Relaxed surfaces of RbGdTiO4 (P-421m)

Miller indices refer to the conventional cell with roughly a = 5.5 Å, c = 13.4 Å. A slab's termination, or an adsorbate's site, needn't be the most stable one. Unless it was free, the lattice is the bulk crystal's, which may come from another functional.

A (001) slab (4 Gd, 16 O, 4 Rb and 4 Ti atoms), relaxed in r2SCAN:
28
Lattice="5.4885 0 0 0 5.4885 0 0 0 26.6481" pbc="T T F"
Rb 4.037 1.293 7.953
Rb 1.452 4.197 7.953
O 1.246 1.498 8.432
O 4.242 3.99 8.432
Ti 1.342 1.403 10.165
Ti 4.147 4.086 10.165
O 2.744 0 10.269
O 0 0 10.557
O 2.744 2.744 10.557
O 0 2.744 10.774
Gd 3.993 1.249 12.002
Gd 1.496 4.24 12.002
O 1.669 1.075 12.514
O 3.82 4.413 12.514
O 4.413 1.669 14.135
O 1.075 3.82 14.134
Gd 1.249 1.496 14.646
Gd 4.24 3.993 14.647
O 2.744 0 15.875
O 0 0 16.091
O 2.744 2.744 16.091
O 0 2.744 16.379
Ti 4.086 1.342 16.483
Ti 1.403 4.147 16.483
O 3.99 1.246 18.216
O 1.498 4.243 18.216
Rb 1.292 1.451 18.695
Rb 4.196 4.036 18.695

A (100) slab (8 Gd, 32 O, 8 Rb and 8 Ti atoms), relaxed in r2SCAN with the first 24 atoms held:
56
Lattice="5.4885 0 0 0 13.3097 0 0 0 26.8769" pbc="T T F"
O 3.82 0.811 11.77
Gd 1.496 1.323 11.942
O 1.505 8.416 11.933
Rb 1.465 5.374 11.974
Ti 1.404 10.151 12.034
Ti 4.148 3.158 12.098
O 4.249 4.894 12.199
Rb 4.209 7.936 12.159
Gd 4.24 11.987 12.19
O 1.076 12.499 12.363
O 0 2.547 13.438
O 2.744 2.766 13.438
O 0 10.255 13.438
O 2.744 10.543 13.438
O 4.413 12.499 14.514
O 1.239 4.894 14.678
Rb 1.28 7.936 14.718
Gd 1.248 11.987 14.687
Ti 1.34 3.158 14.779
Ti 4.084 10.151 14.843
Gd 3.992 1.323 14.934
Rb 4.024 5.374 14.903
O 3.983 8.416 14.944
O 1.668 0.811 15.107
O 0.441 10.673 8.134
O 3.026 2.53 8.209
Rb 1.362 8.056 8.734
Rb 4.115 5.208 8.769
O 1.305 4.688 8.904
O 3.988 8.788 8.936
O 3.777 12.344 8.977
Ti 4.461 10.449 9.173
Ti 1.639 3.016 9.273
Gd 1.581 12.025 9.392
Gd 4.21 1.218 9.522
O 1.109 0.889 9.556
O 5.45 2.835 10.672
O 0.039 10.683 10.719
O 2.725 2.975 10.764
O 2.769 10.721 10.776
O 5.428 2.741 16.07
O 2.728 10.839 16.099
O 5.443 10.569 16.17
O 2.642 3.007 16.271
O 3.766 0.928 17.355
Gd 1.467 1.242 17.366
Gd 4.262 12.054 17.458
Ti 4.378 3.06 17.581
Ti 1.668 10.433 17.623
O 4.178 4.776 17.838
O 1.33 8.731 17.817
O 0.961 12.366 17.8
Rb 1.441 5.257 18.029
Rb 4.139 8.077 18.064
O 0.252 2.59 18.662
O 3.11 10.702 18.694

A (210) slab (20 Gd, 80 O, 20 Rb and 20 Ti atoms), relaxed in r2SCAN with the first 52 atoms held:
140
Lattice="12.2726 0 0 0 13.3097 0 0 0 28.1726" pbc="T T F"
Gd 0.669 1.323 12.079
Rb 0.655 5.374 12.121
O 0.673 8.416 12.067
Ti 6.707 3.158 12.231
O 6.571 4.894 12.186
Rb 6.626 7.936 12.204
Ti 0.628 10.151 12.202
Gd 6.584 11.987 12.19
O 7.147 0.811 12.378
O 0.481 12.499 12.643
O 2.455 2.766 12.859
O 8.591 3.054 12.859
O 2.455 10.543 12.859
O 8.591 10.763 12.859
O 4.428 12.499 13.075
O 10.034 0.811 13.34
Ti 10.475 3.158 13.487
O 10.61 4.894 13.532
Rb 10.556 7.936 13.514
Ti 4.281 10.151 13.516
Gd 10.598 11.987 13.528
Gd 4.24 1.323 13.639
Rb 4.254 5.374 13.597
O 4.236 8.416 13.651
O 0 2.547 14.086
O 6.136 2.766 14.086
O 0 10.255 14.086
O 6.136 10.543 14.086
Gd 8.033 1.323 14.534
O 8.037 8.416 14.521
O 1.662 4.894 14.64
Rb 8.018 5.374 14.576
Gd 1.675 11.987 14.644
Ti 1.798 3.158 14.686
Rb 1.717 7.936 14.659
Ti 7.991 10.151 14.657
O 2.238 0.811 14.832
O 7.845 12.499 15.097
O 9.818 2.766 15.314
O 3.682 3.054 15.314
O 9.818 10.543 15.314
O 3.682 10.763 15.314
O 11.791 12.499 15.53
O 5.125 0.811 15.795
Ti 5.566 3.158 15.941
O 5.701 4.894 15.987
Rb 5.647 7.936 15.968
Ti 11.645 10.151 15.97
Gd 5.689 11.987 15.983
Gd 11.604 1.323 16.093
Rb 11.618 5.374 16.051
O 11.599 8.416 16.106
O 7.559 4.151 7.884
Rb 7.999 8.369 8.029
O 1.328 9.117 8.047
O 0.261 2.683 8.057
Rb 1.806 4.918 8.093
O 6.433 10.607 8.067
O 1.063 12.232 8.223
O 7.25 1.031 8.334
Ti 8.074 2.708 8.63
Ti 1.899 10.612 8.642
Gd 1.589 1.136 8.852
Gd 7.773 12.111 8.892
O 3.625 2.53 9.148
O 9.706 10.543 9.125
O 9.805 2.613 9.23
O 3.678 10.646 9.17
Rb 5.608 5.33 9.416
Rb 11.599 7.971 9.461
O 5.608 8.34 9.514
Ti 11.662 3.173 9.586
O 11.643 4.923 9.562
Ti 5.545 10.083 9.573
Gd 5.441 1.362 9.801
Gd 11.458 11.964 9.808
O 11.984 0.744 10.077
O 5.639 12.553 10.145
O 7.283 2.786 10.359
O 1.234 2.953 10.445
O 1.208 10.734 10.413
O 7.328 10.509 10.509
O 9.266 12.636 10.567
O 3.222 4.896 10.828
Rb 3.133 7.977 10.79
O 2.672 0.673 10.866
Ti 3.06 3.161 10.918
Rb 9.22 5.283 10.902
Ti 9.167 10.12 10.947
O 9.191 8.378 10.955
Gd 3.299 11.906 11.16
Gd 9.243 1.385 11.265
O 4.893 2.558 11.646
O 4.89 10.27 11.626
O 11.039 10.569 11.599
O 11.061 2.814 11.652
O 7.35 10.213 16.524
O 1.216 10.508 16.547
O 7.339 2.524 16.577
O 1.214 2.829 16.556
O 9.636 0.765 17.137
Gd 3.156 1.352 17.052
Rb 3.087 5.414 17.119
O 3.049 8.341 17.13
Ti 9.13 3.118 17.24
Ti 3.057 10.085 17.159
Gd 9 11.938 17.222
O 9.031 4.864 17.297
Rb 9.177 7.925 17.36
O 2.951 12.487 17.409
O 4.867 2.957 17.733
O 4.928 10.427 17.743
O 11.024 10.709 17.734
O 11.051 2.982 17.935
O 6.521 12.453 18.172
O 0.169 0.763 18.292
Ti 0.714 3.192 18.305
Ti 6.803 9.965 18.276
Gd 0.732 11.882 18.38
Gd 6.535 1.461 18.565
O 0.629 4.91 18.57
O 6.536 8.275 18.625
Rb 0.68 8.184 18.843
Rb 6.751 5.232 18.899
O 8.422 10.329 18.941
O 8.604 2.52 18.977
O 2.57 10.476 18.98
O 4.35 0.864 19.11
O 2.309 2.667 19.071
Gd 4.264 12.101 19.117
Gd 10.364 1.067 19.215
O 9.759 12.403 19.421
Ti 4.2 3.192 19.522
Ti 10.451 10.434 19.566
O 4.094 4.928 19.655
Rb 10.443 5.459 19.707
Rb 4.101 7.77 19.774
O 10.475 8.683 19.763
O 5.79 2.774 20.24
O 12.054 11.009 20.158

A (110) slab (12 Gd, 48 O, 12 Rb and 12 Ti atoms), relaxed in r2SCAN with the first 36 atoms held:
84
Lattice="7.7618 0 0 0 13.3097 0 0 0 27.5428" pbc="T T F"
Rb 1.94 7.936 11.7
O 0 2.766 11.831
O 3.881 2.766 11.831
Ti 1.94 3.158 11.786
O 0 10.543 11.831
O 3.881 10.543 11.831
Ti 5.821 3.158 11.876
O 5.821 4.894 12.019
Rb 5.821 7.936 11.962
Gd 5.821 11.987 12.006
O 1.94 0.811 12.25
Gd 0.175 1.323 13.771
Gd 3.706 1.323 13.771
O 5.821 2.547 13.771
O 1.94 3.054 13.771
Rb 0.131 5.374 13.771
Rb 3.75 5.374 13.771
O 0.188 8.416 13.771
O 3.693 8.416 13.771
Ti 0.045 10.151 13.771
Ti 3.836 10.151 13.771
O 5.821 10.255 13.771
O 1.94 10.763 13.771
O 4.3 12.499 13.771
O 7.343 12.499 13.771
O 1.94 0.811 15.293
O 5.821 4.894 15.524
Gd 5.821 11.987 15.537
Rb 5.821 7.936 15.581
O 0 2.766 15.712
O 3.881 2.766 15.712
Ti 5.821 3.158 15.667
O 0 10.543 15.712
O 3.881 10.543 15.712
Ti 1.94 3.158 15.757
Rb 1.94 7.936 15.843
O 1.688 4.273 7.706
Rb 1.714 8.26 7.729
O 0.707 1.147 7.912
O 3.598 1.922 7.884
Ti 1.948 2.57 7.991
O 0.224 10.644 7.985
Gd 1.548 12.325 8.366
Rb 3.927 5.086 9.397
Rb 7.623 5.286 9.574
O 7.62 8.403 9.749
O 3.932 8.52 9.671
Ti 7.595 10.15 9.724
O 1.975 10.409 9.827
O 3.365 12.534 9.795
O 1.918 2.499 9.922
O 5.833 2.909 9.937
O 5.743 10.724 9.93
Gd 4.03 1.342 9.993
Gd 7.55 1.402 10.015
Ti 3.911 10.221 9.987
O 0.319 12.585 10.111
O 5.783 0.771 11.436
O 1.943 4.878 11.531
Gd 1.875 11.95 11.704
Gd 1.875 11.95 15.838
O 1.943 4.878 16.012
O 5.783 0.771 16.106
O 0.318 12.586 17.431
Gd 4.029 1.341 17.55
Gd 7.549 1.403 17.528
O 1.918 2.499 17.62
O 5.832 2.909 17.606
Ti 3.911 10.223 17.556
O 5.744 10.725 17.613
O 1.974 10.409 17.715
O 3.366 12.533 17.748
O 7.62 8.402 17.793
Ti 7.596 10.149 17.819
O 3.932 8.523 17.874
Rb 7.624 5.286 17.969
Rb 3.927 5.087 18.146
Gd 1.548 12.325 19.176
O 0.707 1.147 19.63
Ti 1.947 2.569 19.552
O 0.224 10.643 19.558
O 3.597 1.92 19.659
O 1.689 4.273 19.837
Rb 1.715 8.261 19.813

A (211) slab (20 Gd, 80 O, 20 Rb and 20 Ti atoms), relaxed in r2SCAN with the first 54 atoms held:
140
Lattice="12.2726 0 0 -4.909 13.5341 0 0 0 28.8133" pbc="T T F"
O 5.125 2.22 12.239
Rb -3.192 9.466 12.244
O 11.791 0.577 12.273
Gd -0.669 2.777 12.44
O 4.909 12.149 12.415
O -1.227 12.365 12.375
O 1.227 4.278 12.619
Rb 3.109 6.932 12.627
O 7.364 4.063 12.658
Gd 5.689 0.156 12.811
O 9.026 6.471 12.778
Ti 9.161 4.773 13.137
Ti 6.736 11.883 13.132
Gd 3.124 2.94 13.32
Rb 0.738 9.703 13.532
O 6.69 10.201 13.58
O -3.682 12.372 13.622
O 9.602 2.491 13.707
O 2.455 12.088 13.674
O 4.909 4.501 13.825
O -1.227 4.784 13.773
Gd 9.038 0.359 13.909
O 0.792 6.715 14.102
Rb 6.709 7.199 14.078
O 2.936 0.944 14.262
Ti -1.827 12.09 14.254
Ti 0.657 5 14.372
O -1.781 10.358 14.436
O 6.882 1.022 14.687
O 0.216 2.665 14.653
Rb 4.171 9.911 14.658
O 0 12.594 14.829
O 6.136 12.81 14.789
Gd 6.694 3.223 14.854
O 8.591 4.724 15.032
Rb -1.8 7.377 15.041
O 2.455 4.508 15.072
Gd 0.78 0.601 15.225
O 4.117 6.916 15.191
Ti 1.827 12.328 15.546
Ti 4.252 5.218 15.551
Gd 10.487 3.385 15.734
Rb 8.101 10.149 15.946
O 1.781 10.646 15.994
O 3.682 12.817 16.036
O 4.693 2.936 16.121
O -2.455 12.534 16.088
O 0 4.946 16.239
O 6.136 5.229 16.187
Gd 4.129 0.804 16.323
O 8.156 7.16 16.515
Rb 1.8 7.644 16.492
O 10.299 1.389 16.676
Ti 5.537 12.535 16.668
O 6.127 4.443 7.291
Rb 3.641 5.457 7.678
Rb -1.766 8.955 8.344
Ti 6.882 3.458 8.459
O 6.432 1.673 8.743
O 6.874 12.426 8.806
O 8.66 3.662 8.919
O 0.25 11.362 8.884
O 2.696 3.498 9.104
O -1.735 5.688 9.16
O 7.976 9.554 9.293
Gd 1.626 13.038 9.368
Ti 8.029 11.302 9.563
Ti 10.486 4.047 9.671
Rb 1.731 9.081 9.687
Rb 7.93 6.45 9.84
O -2.511 11.918 9.922
O 3.62 12.021 10.019
Gd 4.279 2.266 10.143
O 1.836 6.013 10.104
O 6.174 3.913 10.171
O 10.093 1.873 10.335
O -0.04 3.733 10.282
O 4.68 0.107 10.358
Gd 5.573 13.288 10.434
Ti 1.851 4.3 10.481
Ti -0.635 11.485 10.502
Rb 5.616 9.213 10.839
O -0.764 9.753 10.906
Gd 8.092 2.544 11.06
O 7.379 11.639 11.288
O 1.248 11.772 11.334
O 2.308 1.977 11.437
O 9.794 4.195 11.433
O 3.722 4.338 11.431
Rb -0.557 6.653 11.46
Gd -3.094 13.449 11.625
O 5.719 6.348 11.667
O 7.788 0.517 11.834
Ti 3.082 11.571 11.788
Ti 5.514 4.638 11.881
O 3.196 9.817 11.948
Ti 7.974 5.459 16.732
O 5.575 10.819 16.874
O 7.609 3.137 17.122
Gd 1.755 3.812 17.079
O 2.155 1.653 17.23
O 7.371 13.056 17.249
O 1.24 13.286 17.245
Rb -0.641 10.458 17.343
O 9.906 4.942 17.41
O 3.611 5.103 17.505
Gd 8.21 1.074 17.597
O -0.84 7.516 17.676
Ti -0.707 5.831 17.947
Rb 5.595 7.637 17.883
Ti -3.12 12.569 18.038
Gd 5.623 3.801 18.133
Rb 3.234 10.516 18.303
O -3.266 10.909 18.522
O 4.806 12.915 18.515
O -1.301 13.2 18.476
O 7.492 5.39 18.588
O 1.062 5.498 18.605
Gd 11.422 1.012 18.916
O 4.942 1.804 19.03
Rb 9.112 8.07 19.002
Ti 0.699 13.277 19.037
O 0.467 2.814 19.11
O 9.467 2.151 19.247
Gd 9.117 4.187 19.331
Gd 2.72 1.645 19.405
Ti 3.378 5.666 19.376
O 1.21 0.026 19.587
O 3.059 7.392 19.612
O 0.709 11.647 19.617
O 7.339 0.279 19.697
O 5.059 5.374 19.716
O -1.344 5.449 19.791
O 2.677 4.05 20.258
Ti 4.143 13.069 20.28
Gd 0.562 4.417 20.406
Rb 7.091 11.436 20.728
O 10.583 0.226 20.917
O 4.027 11.435 20.862
Rb 2.004 9.681 21.207
